Relaxed point defects in RbTlGaAlS4 (C2/c)

Each is one defect in a periodic cell, named by the atoms that it adds and removes. Nearby atoms may have rearranged, and its site needn't be the most stable one. Unless it was free, the lattice is the bulk crystal's, which may come from another functional.

Rb in place of one S atom (Al8Ga8Rb9S31Tl8, charge -3), relaxed in r2SCAN:
64
Lattice="0 -10.4187 0 -10.4241 0 0.0218 2.6277 0 -15.231" pbc="T T T"
S -0.429 -6.031 -14.368
S 1.867 -3.255 -14.245
S -3.258 -8.44 -14.123
S -5.763 -0.548 -14.108
Rb 2.056 -8.442 -13.651
Tl -6.228 -5.356 -13.69
Rb -3.446 -2.96 -13.709
Tl -0.181 -0.758 -13.08
Al 0.64 -4.638 -12.989
Al -4.476 -9.707 -12.769
Ga -1.912 -7.05 -12.608
Ga -7.701 -1.491 -12.649
S -3.858 -5.638 -11.909
S -0.96 -3.753 -11.718
S -8.33 -5.778 -11.608
S -3.031 -0.491 -11.487
S -5.895 -8.726 -11.265
S -6.126 -2.817 -11.296
S 0.294 -9.114 -10.885
Ga -4.611 -7.051 -10.393
Ga 0.323 -2.225 -10.435
Al -7.24 -4.371 -10.165
Al -1.612 -9.785 -10.077
Tl -0.711 -6.316 -10.081
Rb -3.287 -3.531 -9.379
Rb -7.758 -0.557 -9.373
S -2.983 -8.15 -9.05
Tl -4.454 -0.206 -8.951
Rb -8.157 -7.663 -8.872
S -5.768 -5.677 -8.917
S -8.744 -3.657 -8.681
S -1.288 -0.991 -8.553
S -7.159 -9.78 -6.387
S 0.472 -7.299 -6.387
S -2.002 -4.652 -6.404
S -4.736 -2.148 -6.437
Rb -4.506 -7.184 -6.107
Rb 0.514 -2.141 -6.084
Tl -1.818 -9.694 -5.911
Tl -7.09 -4.462 -5.946
Al -0.697 -5.912 -5.054
Ga -3.298 -3.316 -5.078
Al -5.875 -0.73 -5.082
Ga -8.529 -8.487 -5.03
S 0.596 -9.906 -3.865
S -4.561 -9.807 -3.881
S -7.133 -7.151 -3.87
S -7.254 -1.99 -3.854
S -1.949 -1.929 -3.902
S -2.025 -7.158 -3.752
S -4.58 -4.684 -3.803
S 0.647 -4.593 -3.847
Ga -0.653 -8.511 -2.562
Al -8.478 -5.914 -2.571
Ga -5.858 -3.262 -2.584
Al -3.284 -0.697 -2.58
Rb -4.586 -7.283 -1.629
Rb -9.754 -1.985 -1.596
Tl -2.093 -4.468 -1.484
S -7.185 -4.589 -1.263
S -1.959 -9.849 -1.246
Tl -7.287 -9.622 -1.247
S -9.671 -7.274 -1.209
S -4.524 -2.004 -1.226

Rb in place of one S atom (Al8Ga8Rb9S31Tl8, charge +2, atomic moments summing to 0.6 μB), loosely relaxed in r2SCAN:
64
Lattice="0 -10.4187 0 -10.4241 0 0.0218 2.6277 0 -15.231" pbc="T T T"
S 2.345 -3.884 -14.431
S -3.3 -8.51 -13.993
S -0.615 -5.931 -13.992
S -6.101 -0.608 -13.957
Tl -1.036 -0.277 -13.878
Rb 1.868 -8.265 -13.761
Tl -5.553 -6.141 -13.668
Rb -2.959 -3.416 -13.608
Ga -6.736 -2.607 -13.25
Al 0.825 -4.595 -12.847
Al -4.589 -9.832 -12.65
Ga -1.876 -7.27 -12.613
S -0.079 -2.737 -12.003
S -3.294 -0.78 -11.461
S -0.539 -8.661 -11.368
S -5.949 -8.516 -11.43
S -5.843 -3.274 -11.388
S -3.15 -5.882 -11.347
S 1.818 -5.883 -11.324
Rb -8.297 -0.552 -10.951
Al -1.965 -9.928 -10.163
Ga -4.543 -7.218 -10.141
Al -7.232 -4.576 -10.133
Ga -0.018 -2.929 -9.713
Tl -0.786 -5.891 -9.201
Rb -3.463 -3.331 -9.117
Rb -8.377 -8.142 -8.966
S -0.721 -0.854 -8.857
S -3.251 -8.591 -8.8
S -5.856 -5.86 -8.845
S -8.332 -3.154 -8.778
Tl -5.381 -0.257 -8.843
S -7.162 -9.717 -6.372
S 0.568 -7.094 -6.438
S -1.965 -4.53 -6.392
S -4.662 -1.92 -6.438
Rb -4.545 -7.121 -6.004
Rb 0.64 -1.948 -6.027
Tl -1.883 -9.67 -5.763
Tl -7.132 -4.444 -5.765
Ga -8.499 -8.343 -5.073
Al -0.657 -5.813 -5.055
Ga -3.297 -3.185 -5.096
Al -5.869 -0.614 -5.043
S 0.654 -9.752 -3.84
S -4.577 -9.705 -3.787
S -7.139 -7.064 -3.787
S -1.99 -7.094 -3.774
S -4.6 -4.541 -3.811
S 0.624 -4.501 -3.764
S -7.217 -1.883 -3.775
S -1.952 -1.878 -3.826
Ga -0.619 -8.397 -2.521
Al -8.491 -5.816 -2.478
Ga -5.865 -3.182 -2.49
Al -3.291 -0.623 -2.526
Tl -7.263 -9.619 -1.869
Tl -2.059 -4.461 -1.908
Rb -9.812 -1.872 -1.667
Rb -4.567 -7.133 -1.575
S -1.952 -9.751 -1.224
S -7.187 -4.508 -1.152
S -9.658 -7.196 -1.128
S -4.507 -1.93 -1.14

Rb in place of one S atom (Al8Ga8Rb9S31Tl8, charge -2, atomic moments summing to 0.6 μB), relaxed in r2SCAN:
64
Lattice="0 -10.4187 0 -10.4241 0 0.0218 2.6277 0 -15.231" pbc="T T T"
S -0.529 -5.949 -14.318
S 1.924 -3.287 -14.278
S -3.407 -8.406 -14.172
S -5.955 -0.522 -14.005
Rb 2.02 -8.437 -13.665
Rb -3.516 -2.947 -13.713
Tl -6.136 -5.454 -13.626
Tl -0.318 -0.747 -13.313
Al 0.647 -4.591 -13.002
Al -4.564 -9.682 -12.758
Ga -1.946 -7.17 -12.656
Ga -7.771 -1.66 -12.575
S -3.71 -5.621 -11.843
S -0.861 -3.462 -11.758
S -8.374 -5.778 -11.616
S -3.052 -0.456 -11.546
S -6.082 -2.914 -11.356
S -5.892 -8.646 -11.236
S 0.37 -9.246 -10.974
Ga -4.559 -7.028 -10.358
Ga 0.398 -2.171 -10.311
Al -1.59 -9.747 -10.196
Tl -0.726 -6.301 -10.209
Al -7.23 -4.409 -10.188
Rb -3.262 -3.539 -9.35
Rb -7.517 -0.571 -9.38
S -2.89 -8.135 -9.05
Rb -8.194 -7.7 -8.897
S -5.784 -5.685 -8.905
S -8.745 -3.587 -8.751
Tl -4.264 -0.204 -8.844
S -1.167 -1.022 -8.709
S -7.169 -9.792 -6.372
S 0.471 -7.297 -6.393
S -2.007 -4.651 -6.391
S -4.737 -2.154 -6.425
Rb -4.526 -7.193 -6.113
Rb 0.515 -2.124 -6.084
Tl -1.792 -9.658 -5.809
Tl -7.088 -4.472 -5.826
Al -0.697 -5.916 -5.055
Ga -3.302 -3.32 -5.062
Al -5.876 -0.734 -5.068
Ga -8.536 -8.483 -5.029
S 0.58 -9.897 -3.856
S -4.56 -9.81 -3.869
S -1.951 -1.944 -3.874
S -7.145 -7.167 -3.838
S -2.036 -7.183 -3.772
S -4.598 -4.693 -3.798
S 0.637 -4.596 -3.84
S -7.251 -1.996 -3.836
Al -8.493 -5.912 -2.553
Ga -5.865 -3.272 -2.557
Al -3.296 -0.708 -2.565
Ga -0.662 -8.501 -2.54
Rb -4.597 -7.299 -1.617
Rb -9.751 -1.997 -1.609
Tl -2.125 -4.474 -1.521
Tl -7.412 -9.615 -1.261
S -1.975 -9.845 -1.239
S -9.693 -7.263 -1.188
S -7.199 -4.594 -1.243
S -4.52 -2.022 -1.202

Ga in place of one S atom (Al8Ga9Rb8S31Tl8, charge +1), relaxed in r2SCAN:
64
Lattice="0 -10.4187 0 -10.4241 0 0.0218 2.6277 0 -15.231" pbc="T T T"
S 2.318 -3.674 -14.353
S -5.509 -0.811 -14.238
S -3.165 -8.514 -14.029
S -0.568 -5.869 -13.963
Rb 1.925 -8.482 -13.678
Tl -0.947 -0.359 -13.701
Tl -5.867 -5.871 -13.627
Rb -3.097 -3.348 -13.621
Ga -7.138 -1.965 -13.206
Al 0.871 -4.547 -12.803
Al -4.484 -9.839 -12.75
Ga -1.883 -7.204 -12.629
S -0.186 -2.891 -11.705
S -5.917 -8.613 -11.516
S -8.429 -5.912 -11.412
S -3.253 -5.848 -11.425
S -3.228 -0.74 -11.429
S -0.576 -8.583 -11.316
Ga -8.355 -1.155 -11.342
S -6.334 -2.841 -11.078
Ga -4.603 -7.218 -10.213
Al -1.995 -9.832 -10.094
Al -7.341 -4.551 -10.011
Ga 0.648 -2.003 -9.65
Tl -0.593 -5.823 -9.274
Rb -8.428 -8.472 -9.151
Rb -3.39 -3.34 -9.226
Tl -5.515 -0.323 -9.076
S -5.907 -5.886 -8.862
S -3.314 -8.518 -8.802
S -0.946 -0.796 -8.617
S -8.788 -3.686 -8.464
S 0.569 -7.163 -6.496
S -4.638 -1.949 -6.471
S -7.167 -9.764 -6.387
S -1.954 -4.551 -6.423
Rb -4.565 -7.126 -6.029
Rb 0.638 -1.923 -5.913
Tl -1.896 -9.638 -5.753
Tl -7.102 -4.481 -5.731
Ga -8.49 -8.389 -5.101
Al -0.637 -5.848 -5.108
Ga -3.282 -3.202 -5.119
Al -5.838 -0.64 -5.076
S -9.763 -9.746 -3.787
S -4.555 -9.728 -3.804
S -7.139 -7.1 -3.812
S -1.974 -7.092 -3.785
S -4.551 -4.56 -3.797
S 0.658 -4.546 -3.812
S -7.173 -1.895 -3.771
S -1.943 -1.9 -3.824
Ga -0.624 -8.393 -2.505
Al -8.476 -5.853 -2.493
Ga -5.827 -3.201 -2.487
Al -3.275 -0.637 -2.524
Tl -2.036 -4.448 -1.852
Tl -7.207 -9.643 -1.841
Rb -9.754 -1.928 -1.691
Rb -4.537 -7.134 -1.568
S -1.945 -9.761 -1.218
S -7.155 -4.554 -1.186
S -9.68 -7.172 -1.105
S -4.477 -1.945 -1.13

Ga in place of one S atom (Al8Ga9Rb8S31Tl8, charge +3), loosely relaxed in r2SCAN:
64
Lattice="0 -10.4187 0 -10.4241 0 0.0218 2.6277 0 -15.231" pbc="T T T"
S -3.256 -8.537 -14.054
S 1.686 -3.026 -14.058
S -5.843 -0.633 -14.067
S -0.661 -5.845 -14.017
Tl -0.961 -0.369 -13.899
Tl -5.529 -6.261 -13.818
Rb 1.912 -8.489 -13.694
Rb -3.187 -3.305 -13.683
Ga -6.979 -2.217 -13.062
Al -4.517 -9.821 -12.652
Ga -1.938 -7.201 -12.692
Al 0.651 -4.561 -12.707
S -5.936 -8.557 -11.472
S 1.976 -5.893 -11.516
S -0.591 -8.508 -11.391
S -3.266 -5.84 -11.437
S -0.734 -3.331 -11.387
S -3.253 -0.745 -11.391
S -5.951 -3.128 -11.284
Ga -7.407 -1.362 -10.255
Al -1.956 -9.802 -10.195
Ga -4.594 -7.209 -10.228
Al -7.213 -4.682 -10.151
Ga 0.373 -2.183 -9.914
Tl -0.804 -6.052 -9.326
Rb -8.436 -8.455 -9.189
Rb -3.375 -3.35 -9.158
S -3.273 -8.528 -8.802
S -5.87 -5.896 -8.85
S -8.346 -3.214 -8.769
S -0.604 -0.569 -8.781
Tl -5.303 -0.124 -8.784
S 0.613 -7.112 -6.529
S -4.646 -1.933 -6.488
S -7.166 -9.75 -6.415
S -1.941 -4.518 -6.446
Rb -4.554 -7.1 -5.995
Rb 0.632 -1.936 -5.975
Tl -1.885 -9.651 -5.698
Tl -7.165 -4.522 -5.683
Ga -8.511 -8.364 -5.113
Al -0.628 -5.836 -5.142
Ga -3.267 -3.191 -5.115
Al -5.869 -0.642 -5.085
S 0.655 -9.757 -3.835
S -4.575 -9.726 -3.835
S -7.15 -7.096 -3.809
S -1.976 -7.086 -3.833
S -4.56 -4.55 -3.813
S 0.643 -4.522 -3.834
S -7.214 -1.899 -3.798
S -1.936 -1.882 -3.832
Al -3.295 -0.635 -2.55
Ga -0.63 -8.389 -2.539
Al -8.506 -5.844 -2.516
Ga -5.849 -3.193 -2.517
Tl -7.173 -9.731 -1.925
Tl -1.961 -4.528 -1.909
Rb -4.555 -7.135 -1.621
Rb -9.807 -1.924 -1.643
S -1.976 -9.747 -1.246
S -7.189 -4.535 -1.207
S -9.77 -7.102 -1.126
S -4.544 -1.894 -1.149

Ga in place of one S atom (Al8Ga9Rb8S31Tl8, charge +5), relaxed in r2SCAN:
64
Lattice="0 -10.4187 0 -10.4241 0 0.0218 2.6277 0 -15.231" pbc="T T T"
S -3.334 -8.295 -14.049
S -0.599 -5.728 -13.98
S 2.203 -3.294 -13.893
S -5.739 -0.668 -13.925
Tl -5.634 -6.057 -13.728
Tl -0.165 -1.055 -13.696
Rb 1.826 -8.368 -13.648
Rb -3.258 -3.135 -13.598
Al -4.475 -9.676 -12.726
Ga -1.946 -7.067 -12.693
Al 0.788 -4.533 -12.65
Ga -7.051 -1.878 -12.529
S -5.842 -8.419 -11.365
S -0.6 -8.356 -11.38
S -3.219 -5.664 -11.382
S -0.526 -3.214 -11.371
S -8.442 -5.886 -11.288
S -3.258 -0.566 -11.314
S -8.355 -0.476 -11.343
S -5.759 -3.103 -10.887
Ga 0.701 -1.775 -10.168
Al -1.86 -9.666 -10.131
Ga -4.515 -6.98 -10.14
Al -7.17 -4.665 -9.999
Tl -5.181 -10.202 -9.499
Tl -0.671 -5.914 -9.517
Rb -2.868 -3.135 -9.171
Rb -8.48 -8.441 -9.109
S -3.297 -8.459 -8.759
Ga -6.31 -2.039 -8.832
S -0.58 -0.517 -8.765
S -5.889 -5.909 -8.672
S -8.312 -3.09 -8.628
S -4.869 -2.11 -6.766
S 0.513 -7.107 -6.443
S -2.06 -4.668 -6.436
Rb -4.533 -7.089 -5.964
Rb 0.373 -2.127 -5.979
Tl -1.872 -9.604 -5.836
Tl -7.357 -4.699 -5.696
Ga -3.371 -3.442 -5.104
Al -0.765 -5.853 -5.022
Al -5.648 -1.113 -4.931
Ga -8.924 -8.089 -4.723
S -4.699 -9.808 -4.019
S -2.169 -1.92 -3.971
S -7.325 -2.012 -3.904
S 0.58 -9.857 -3.844
S -7.208 -7.139 -3.75
S -4.714 -4.638 -3.779
S -2.053 -7.162 -3.741
S 0.54 -4.567 -3.729
Al -3.414 -0.653 -2.586
Ga -0.718 -8.479 -2.458
Ga -5.949 -3.243 -2.463
Al -8.578 -5.862 -2.405
Tl -7.203 -9.788 -1.693
Tl -2.071 -4.502 -1.729
Rb -4.543 -7.203 -1.518
Rb -9.83 -1.951 -1.496
S -2.066 -9.848 -1.256
S -4.714 -1.835 -1.19
S -9.743 -7.27 -1.094
S -7.261 -4.546 -1.142

Ga in place of one S atom (Al8Ga9Rb8S31Tl8, charge -1), relaxed in r2SCAN:
64
Lattice="0 -10.4187 0 -10.4241 0 0.0218 2.6277 0 -15.231" pbc="T T T"
S 2.317 -3.702 -14.256
S -5.563 -0.786 -14.084
S -3.327 -8.324 -14.024
S -0.665 -5.778 -13.945
Rb 1.828 -8.193 -13.719
Rb -3.169 -3.245 -13.586
Tl -0.95 -0.373 -13.613
Tl -5.854 -5.833 -13.409
Al 0.81 -4.47 -12.769
Ga -7.117 -2.058 -12.777
Al -4.509 -9.761 -12.723
Ga -2.004 -7.1 -12.618
Ga 1.445 -0.691 -12.048
S -0.304 -2.878 -11.649
S -5.937 -8.55 -11.448
S -3.226 -0.597 -11.359
S -0.657 -8.398 -11.306
S -3.299 -5.773 -11.315
S 1.897 -5.833 -11.334
S -5.762 -3.385 -11.327
Ga -4.604 -7.231 -10.1
Al -1.978 -9.72 -10.025
Al -7.192 -4.556 -10.039
Ga 0.962 -1.662 -9.884
Tl -6.173 -0.963 -9.547
Tl -0.735 -5.958 -9.398
Rb -8.431 -8.477 -9.174
Rb -3.048 -3.128 -9.222
S -5.949 -5.954 -8.753
S -3.245 -8.418 -8.697
S -8.417 -3.332 -8.578
S -0.757 -0.613 -8.631
S 0.608 -7.198 -6.469
S -4.6 -1.997 -6.475
S -7.15 -9.802 -6.397
S -1.922 -4.588 -6.397
Rb -4.586 -7.209 -5.989
Rb 0.618 -2.014 -5.97
Tl -7.057 -4.474 -5.851
Tl -1.876 -9.7 -5.842
Ga -8.472 -8.461 -5.085
Al -0.613 -5.895 -5.086
Ga -3.268 -3.254 -5.101
Al -5.83 -0.692 -5.099
S -9.749 -9.844 -3.798
S -4.556 -9.792 -3.799
S -7.121 -7.168 -3.791
S -1.964 -7.148 -3.795
S -9.763 -4.581 -3.761
S -4.543 -4.637 -3.82
S -7.178 -1.954 -3.81
S -1.918 -1.959 -3.798
Ga -0.601 -8.463 -2.539
Al -8.46 -5.905 -2.498
Ga -5.824 -3.266 -2.532
Al -3.268 -0.694 -2.52
Tl -7.211 -9.707 -1.712
Tl -1.986 -4.475 -1.738
Rb -4.514 -7.178 -1.554
Rb -9.715 -1.961 -1.553
S -1.943 -9.794 -1.23
S -7.14 -4.6 -1.202
S -4.486 -2.023 -1.171
S -9.659 -7.249 -1.142

Ga in place of one S atom (Al8Ga9Rb8S31Tl8, charge -3), loosely relaxed in r2SCAN:
64
Lattice="0 -10.4187 0 -10.4241 0 0.0218 2.6277 0 -15.231" pbc="T T T"
S 1.957 -3.412 -14.185
S -3.285 -8.391 -14.128
S -0.608 -5.906 -14.05
S -5.661 -0.667 -14.109
Rb 1.912 -8.314 -13.721
Rb -3.241 -3.141 -13.626
Tl -5.852 -5.793 -13.326
Tl -0.221 -0.887 -13.274
Al -4.472 -9.738 -12.758
Ga -1.984 -7.173 -12.688
Al 0.69 -4.568 -12.742
Ga -7.297 -1.833 -12.59
S -5.795 -8.438 -11.464
S -3.29 -5.743 -11.47
S -0.611 -8.422 -11.38
S -8.421 -5.879 -11.423
S -5.799 -3.389 -11.434
S -0.696 -3.444 -11.411
S -3.192 -0.601 -11.441
Ga 1.882 -0.182 -11.375
Ga -4.472 -7.169 -10.152
Ga 0.767 -1.937 -10.182
Al -1.934 -9.75 -10.096
Al -7.151 -4.556 -10.095
Tl -6.293 -0.796 -9.596
Tl -0.712 -5.854 -9.521
Rb -3.281 -3.125 -9.224
Rb -8.311 -8.206 -9.083
S -5.813 -5.876 -8.79
S -3.115 -8.346 -8.749
S -0.847 -0.726 -8.7
S -8.469 -3.485 -8.631
S -7.148 -9.769 -6.374
S 0.617 -7.193 -6.422
S -1.937 -4.566 -6.39
S -4.545 -1.96 -6.417
Rb 0.628 -1.992 -6.067
Tl -1.944 -9.797 -6.043
Rb -4.565 -7.206 -6.013
Tl -7.16 -4.532 -5.958
Al -0.638 -5.884 -5.081
Al -5.831 -0.678 -5.085
Ga -8.483 -8.469 -5.026
Ga -3.265 -3.253 -5.04
S -7.207 -1.957 -3.853
S 0.654 -9.869 -3.809
S -4.552 -9.782 -3.795
S -7.119 -7.155 -3.777
S -1.991 -7.149 -3.82
S -4.561 -4.654 -3.812
S -9.761 -4.558 -3.798
S -1.9 -1.964 -3.75
Ga -0.628 -8.465 -2.569
Ga -5.848 -3.258 -2.57
Al -8.479 -5.89 -2.52
Al -3.273 -0.688 -2.512
Rb -4.527 -7.195 -1.598
Tl -7.15 -9.778 -1.499
Tl -1.996 -4.503 -1.533
Rb -9.721 -1.991 -1.531
S -1.955 -9.78 -1.228
S -9.735 -7.184 -1.171
S -7.173 -4.574 -1.222
S -4.556 -1.987 -1.188

Ga in place of one S atom (Al8Ga9Rb8S31Tl8, charge +2, atomic moments summing to 0.6 μB), relaxed in r2SCAN:
64
Lattice="0 -10.4187 0 -10.4241 0 0.0218 2.6277 0 -15.231" pbc="T T T"
S -3.323 -8.555 -14.067
S -0.681 -5.863 -14.102
S 1.726 -3.103 -14.12
S -6.035 -0.568 -13.903
Tl -0.932 -0.469 -13.774
Rb 1.93 -8.47 -13.704
Tl -5.575 -6.228 -13.728
Rb -3.375 -3.211 -13.668
Ga -1.957 -7.205 -12.767
Al 0.605 -4.553 -12.785
Ga -7.308 -2.028 -12.76
Al -4.589 -9.781 -12.614
S -0.56 -8.49 -11.508
S 1.93 -5.891 -11.548
S -3.238 -5.795 -11.506
S -0.751 -3.278 -11.504
S -5.91 -8.475 -11.377
S -3.27 -0.663 -11.356
S -5.948 -3.206 -11.322
Ga 0.6 -2.005 -10.29
Al -1.888 -9.729 -10.215
Ga -4.513 -7.134 -10.192
Al -7.22 -4.704 -10.168
Ga -7.252 -1.507 -10.056
Tl -0.687 -5.93 -9.432
Rb -8.443 -8.503 -9.201
Rb -3.29 -3.279 -9.187
S -0.504 -0.567 -8.93
S -3.047 -8.322 -8.824
S -5.853 -5.869 -8.832
S -8.444 -3.305 -8.825
Tl -5.168 -0.01 -8.699
S 0.582 -7.177 -6.515
S -7.197 -9.795 -6.386
S -1.967 -4.561 -6.426
S -4.678 -2.026 -6.446
Rb 0.593 -1.971 -6.055
Rb -4.563 -7.123 -6.007
Tl -1.82 -9.616 -5.727
Tl -7.107 -4.468 -5.707
Ga -8.523 -8.405 -5.092
Al -0.636 -5.868 -5.138
Ga -3.27 -3.233 -5.079
Al -5.881 -0.687 -5.073
S -4.579 -9.762 -3.84
S 0.64 -9.801 -3.815
S -7.158 -7.127 -3.806
S -1.986 -7.127 -3.832
S -4.559 -4.594 -3.773
S 0.641 -4.545 -3.848
S -7.238 -1.935 -3.79
S -1.936 -1.916 -3.805
Ga -0.643 -8.426 -2.524
Al -8.512 -5.864 -2.525
Ga -5.854 -3.219 -2.508
Al -3.301 -0.662 -2.537
Tl -7.178 -9.762 -1.907
Tl -1.937 -4.574 -1.867
Rb -4.575 -7.189 -1.619
Rb -9.781 -1.948 -1.576
S -1.994 -9.766 -1.23
S -7.196 -4.565 -1.21
S -9.778 -7.12 -1.139
S -4.581 -1.897 -1.139

Ga in place of one S atom (Al8Ga9Rb8S31Tl8, charge +4, atomic moments summing to 0.6 μB), loosely relaxed in r2SCAN:
64
Lattice="0 -10.4187 0 -10.4241 0 0.0218 2.6277 0 -15.231" pbc="T T T"
S 1.773 -3.139 -14.096
S -3.315 -8.524 -14.011
S -0.693 -5.824 -14.048
S -5.852 -0.621 -13.94
Tl -0.566 -0.762 -13.668
Rb 1.957 -8.402 -13.632
Tl -5.501 -6.23 -13.65
Rb -3.381 -3.127 -13.595
Ga -7.24 -1.973 -12.788
Ga -1.951 -7.197 -12.718
Al 0.596 -4.521 -12.734
Al -4.561 -9.759 -12.58
S -0.576 -8.509 -11.465
S 1.853 -5.891 -11.468
S -3.227 -5.752 -11.474
S -0.781 -3.246 -11.46
S -5.899 -8.469 -11.311
S -5.942 -3.248 -11.319
S -8.37 -0.64 -11.241
S -3.393 -0.613 -11.127
Ga -4.514 -7.064 -10.181
Al -7.247 -4.72 -10.158
Ga 0.483 -1.961 -10.173
Al -1.892 -9.695 -10.126
Ga -6.867 -1.728 -9.713
Tl -0.738 -5.912 -9.515
Rb -8.485 -8.424 -9.159
Rb -3.289 -3.294 -9.162
Tl -5.112 -10.156 -8.808
S -3.032 -8.22 -8.775
S -5.885 -5.858 -8.792
S -8.448 -3.244 -8.804
S -0.628 -0.584 -8.769
S 0.549 -7.093 -6.463
S -1.95 -4.556 -6.377
S -4.585 -2.016 -6.448
Rb -4.433 -7.02 -5.999
Rb 0.513 -2.103 -6
Tl -1.886 -9.674 -5.751
Tl -7.147 -4.528 -5.722
Al -0.685 -5.817 -5.017
Ga -3.228 -3.272 -5.023
Ga -8.866 -8.056 -4.757
Al -5.475 -1.052 -4.722
S 0.652 -9.827 -3.847
S -4.545 -9.745 -3.8
S -7.117 -7.127 -3.814
S -7.212 -1.943 -3.776
S -1.93 -1.909 -3.752
S -1.972 -7.141 -3.735
S -9.76 -4.564 -3.717
S -4.57 -4.601 -3.743
Ga -0.639 -8.448 -2.45
Al -8.468 -5.862 -2.433
Ga -5.843 -3.258 -2.425
Al -3.249 -0.642 -2.446
Tl -2.122 -4.41 -1.663
Tl -7.285 -9.655 -1.644
Rb -4.532 -7.218 -1.519
Rb -9.731 -1.99 -1.517
S -1.933 -9.79 -1.142
S -9.611 -7.283 -1.107
S -7.154 -4.586 -1.127
S -4.536 -1.921 -1.103

Ga in place of one S atom (Al8Ga9Rb8S31Tl8, charge -2, atomic moments summing to 0.5 μB), relaxed in r2SCAN:
64
Lattice="0 -10.4187 0 -10.4241 0 0.0218 2.6277 0 -15.231" pbc="T T T"
S -3.264 -8.396 -14.095
S 1.915 -3.298 -14.119
S -5.57 -0.751 -14.122
S -0.679 -5.788 -13.984
Rb 1.791 -8.146 -13.786
Rb -3.212 -3.193 -13.609
Tl -0.346 -0.823 -13.385
Tl -5.787 -5.889 -13.33
Al -4.465 -9.767 -12.754
Ga -1.999 -7.147 -12.66
Al 0.679 -4.492 -12.678
Ga -7.152 -1.878 -12.641
Ga 1.847 -0.216 -11.616
S -5.855 -8.485 -11.494
S -0.634 -8.407 -11.359
S 1.96 -5.853 -11.412
S -3.306 -5.766 -11.409
S -5.755 -3.434 -11.439
S -3.202 -0.613 -11.406
S -0.651 -3.31 -11.331
Al -1.953 -9.738 -10.079
Ga -4.536 -7.216 -10.138
Al -7.148 -4.564 -10.098
Ga 0.802 -1.831 -10.118
Tl -6.351 -0.943 -9.598
Tl -0.749 -5.883 -9.485
Rb -3.24 -3.119 -9.199
Rb -8.382 -8.295 -9.122
S -5.876 -5.925 -8.786
S -3.178 -8.389 -8.739
S -0.786 -0.661 -8.687
S -8.373 -3.352 -8.65
S -7.162 -9.821 -6.402
S 0.555 -7.258 -6.435
S -1.944 -4.604 -6.403
S -4.623 -2.036 -6.427
Tl -1.749 -9.605 -6.002
Rb -4.57 -7.237 -6.006
Rb 0.606 -2.045 -6.04
Tl -6.984 -4.394 -5.946
Ga -8.473 -8.492 -5.064
Al -0.637 -5.896 -5.071
Ga -3.262 -3.272 -5.068
Al -5.843 -0.694 -5.078
S -9.755 -9.885 -3.793
S -4.552 -9.803 -3.806
S -7.108 -7.168 -3.829
S -1.975 -7.145 -3.774
S -4.539 -4.666 -3.796
S -9.749 -4.589 -3.796
S -7.196 -1.965 -3.807
S -1.904 -1.971 -3.789
Ga -0.615 -8.487 -2.558
Al -8.448 -5.908 -2.542
Ga -5.836 -3.274 -2.546
Al -3.263 -0.693 -2.535
Tl -7.317 -9.618 -1.557
Rb -4.504 -7.221 -1.581
Tl -2.172 -4.316 -1.585
Rb -9.694 -2.051 -1.53
S -1.941 -9.813 -1.223
S -9.633 -7.273 -1.182
S -7.142 -4.616 -1.212
S -4.478 -2.038 -1.175

Ga in place of one Rb atom (Al8Ga9Rb7S32Tl8, charge +2), loosely relaxed in r2SCAN:
64
Lattice="0 -10.4187 0 -10.4241 0 0.0218 2.6277 0 -15.231" pbc="T T T"
S -3.424 -8.296 -14.06
S -0.638 -5.899 -14.053
S 2.164 -3.457 -14.078
S -5.875 -0.663 -14.027
Tl -5.836 -5.834 -13.929
Rb 1.917 -8.495 -13.756
Rb -3.274 -3.232 -13.602
Tl -0.636 -0.645 -13.447
Al -4.475 -9.824 -12.854
Al 0.622 -4.5 -12.882
Ga -1.956 -7.181 -12.661
Ga -7.158 -1.992 -12.64
S -0.589 -3.283 -11.481
S 1.954 -0.57 -11.497
S -0.564 -8.488 -11.445
S -3.25 -5.787 -11.39
S -3.249 -0.572 -11.418
S -5.794 -3.282 -11.335
S -5.726 -8.767 -11.088
S 1.713 -5.741 -11.119
Ga -7.109 -7.145 -10.639
Ga 0.688 -1.902 -10.168
Al -1.869 -9.748 -10.128
Ga -4.214 -7.24 -10.052
Al -7.216 -4.296 -10.022
Rb -3.078 -3.106 -9.19
Tl -0.755 -6.214 -8.995
S -6.066 -6.078 -8.947
Tl -6.249 -0.799 -8.942
S -0.666 -0.687 -8.826
S -3.017 -8.448 -8.634
S -8.428 -3.095 -8.65
S 0.694 -7.103 -6.491
S -7.159 -9.797 -6.374
S -1.997 -4.612 -6.391
S -4.619 -1.995 -6.444
Rb -4.644 -7.231 -5.957
Rb 0.582 -1.957 -5.976
Tl -2.036 -9.866 -5.692
Tl -7.282 -4.619 -5.642
Ga -8.52 -8.461 -5.098
Al -0.634 -5.909 -5.114
Ga -3.331 -3.286 -5.063
Al -5.874 -0.714 -5.067
S -4.588 -9.821 -3.766
S 0.632 -9.833 -3.818
S -7.167 -7.184 -3.754
S -1.991 -7.175 -3.836
S 0.622 -4.572 -3.796
S -7.218 -1.973 -3.763
S -1.972 -1.993 -3.764
S -4.6 -4.653 -3.749
Ga -0.663 -8.48 -2.539
Al -8.532 -5.918 -2.502
Ga -5.838 -3.239 -2.471
Al -3.311 -0.726 -2.471
Tl -7.213 -9.782 -1.86
Tl -1.997 -4.58 -1.865
Rb -4.539 -7.246 -1.595
Rb -9.814 -1.965 -1.586
S -1.972 -9.82 -1.208
S -7.222 -4.614 -1.168
S -9.789 -7.176 -1.123
S -4.554 -1.982 -1.073
